Relaxed structures from a DFT study of the aqueous cleavage of the Si-N bond of SiH-NH at a corner of the cage Si4(NH)6, whose other corners bear H (a cluster model of silicon nitride) by HF2⁻; 3 further explicit waters

They can include metastable forms and fragments. Learned potentials proposed many of the starting structures.

The reactants' complex (2 F, 17 H, 6 N, 3 O and 4 Si atoms, charge -1, singlet), relaxed in B3LYP-D4 in a continuum of water:
32
pbc="F F F"
N -1.198 2.292 -1.763
Si -2.045 0.8 -1.501
N -2.184 0.629 0.241
Si -0.711 0.746 1.139
N 0.109 2.186 0.679
Si 0.369 2.429 -1.023
N 1.343 1.044 -1.521
Si 0.594 -0.502 -1.312
N -0.987 -0.496 -1.994
N 0.313 -0.605 0.484
F -0.613 -3.001 1.024
F 2.51 -0.716 1.916
O 3.669 1.045 0.349
O 1.565 -3.132 2.576
O -3.081 -2.206 0.623
H -1.246 2.661 -2.717
H -3.355 0.747 -2.166
H -2.945 1.175 0.657
H -0.863 0.582 2.589
H 0.897 2.46 1.272
H 1.052 3.687 -1.353
H 1.8 1.149 -2.433
H 1.418 -1.64 -1.739
H -1.427 -1.413 -2.105
H 1.236 -0.615 1.03
H -0.118 -1.566 0.696
H 2.968 1.111 -0.331
H 3.294 0.385 0.99
H 1.968 -2.253 2.375
H 0.744 -3.147 2.026
H -2.178 -2.585 0.786
H -2.899 -1.251 0.506

The products' complex (2 F, 17 H, 6 N, 3 O and 4 Si atoms, charge -1, singlet), relaxed in B3LYP-D4 in a continuum of water:
32
pbc="F F F"
N -1.545 -2.248 -0.022
Si -2.655 -1.115 -0.716
N -1.852 -0.36 -2.043
Si -0.195 0.144 -2.024
N 0.484 -0.42 -0.542
Si -0.136 -1.497 0.649
N -0.681 -0.606 2.055
Si -2.171 0.238 2.074
N -2.972 -0.004 0.586
N 0.091 1.853 -2.12
F 3.045 0.649 0.448
F -1.928 1.848 2.211
O 2.904 2.281 -1.611
O 3.925 -1.77 0.743
O 1.487 1.519 2.362
H -1.363 -3.065 -0.608
H -3.907 -1.723 -1.206
H -2.4 -0.1 -2.864
H 0.483 -0.376 -3.239
H 1.373 0.033 -0.283
H 0.864 -2.481 1.107
H -0.398 -1.004 2.954
H -2.944 -0.071 3.29
H -3.642 0.732 0.348
H 0.734 0.902 2.287
H -0.355 2.438 -1.411
H -0.051 2.283 -3.036
H 3.02 1.677 -0.833
H 3.154 -2.301 0.989
H 1.948 2.175 -1.832
H 2.111 1.214 1.651
H 3.571 -0.843 0.633

An intermediate (2 F, 17 H, 6 N, 3 O and 4 Si atoms, charge -1, singlet), relaxed in B3LYP-D4 in a continuum of water:
32
pbc="F F F"
N 2.523 -0.872 -1.2
Si 2.995 -0.739 0.476
N 2.628 0.91 0.903
Si 0.986 1.371 0.631
N 0.576 1.092 -1.018
Si 0.856 -0.532 -1.569
N -0.13 -1.622 -0.629
Si 0.282 -1.958 1.054
N 1.993 -1.814 1.394
N 0.048 0.147 1.528
F 0.291 -3.661 0.868
F -2.703 0.729 1.516
O -2.788 -0.561 -0.717
O -2.436 2.993 0.241
O -2.278 1.607 -2.262
H 3.169 -0.387 -1.83
H 4.422 -1.049 0.682
H 3.036 1.259 1.773
H 0.703 2.745 1.083
H -0.287 1.535 -1.345
H 0.556 -0.681 -3.005
H -0.274 -2.51 -1.118
H -0.747 -2.056 2.108
H 2.419 -2.733 1.528
H 0.296 0.148 2.523
H -0.978 0.321 1.497
H -2.823 -0.084 0.162
H -1.889 -0.972 -0.713
H -2.373 2.663 -0.678
H -2.541 2.158 0.774
H -2.535 0.778 -1.773
H -2.999 1.776 -2.885

An intermediate (2 F, 17 H, 6 N, 3 O and 4 Si atoms, charge -1, singlet), relaxed in B3LYP-D4 in a continuum of water:
32
pbc="F F F"
N -2.91 0.472 -0.586
Si -1.297 0.455 -1.169
N -0.797 -1.335 -1.001
Si -0.898 -1.96 0.733
N -2.558 -1.72 1.104
Si -3.055 -0.041 1.082
N -1.866 0.831 1.944
Si -0.071 0.812 1.552
N -0.23 1.309 -0.153
N 0.126 -0.952 1.654
F 1.824 0.914 1.33
F 1.662 -1.519 -1.871
O 3.116 2.364 -0.516
O 2.227 0.893 -2.794
O 3.235 -1.173 0.205
H -3.612 0.122 -1.244
H -1.172 0.773 -2.6
H -1.384 -1.917 -1.614
H -0.471 -3.368 0.724
H -2.905 -2.276 1.889
H -4.44 0.102 1.573
H -2.141 1.795 2.146
H 0.232 1.788 2.626
H 0.653 1.522 -0.617
H 1.103 -1.248 1.642
H 2.657 1.896 0.22
H 2.756 3.263 -0.502
H 0.208 -1.444 -1.36
H 2.532 1.405 -2.016
H 2.016 -0.01 -2.443
H 2.656 -1.343 -0.583
H 2.804 -0.412 0.643
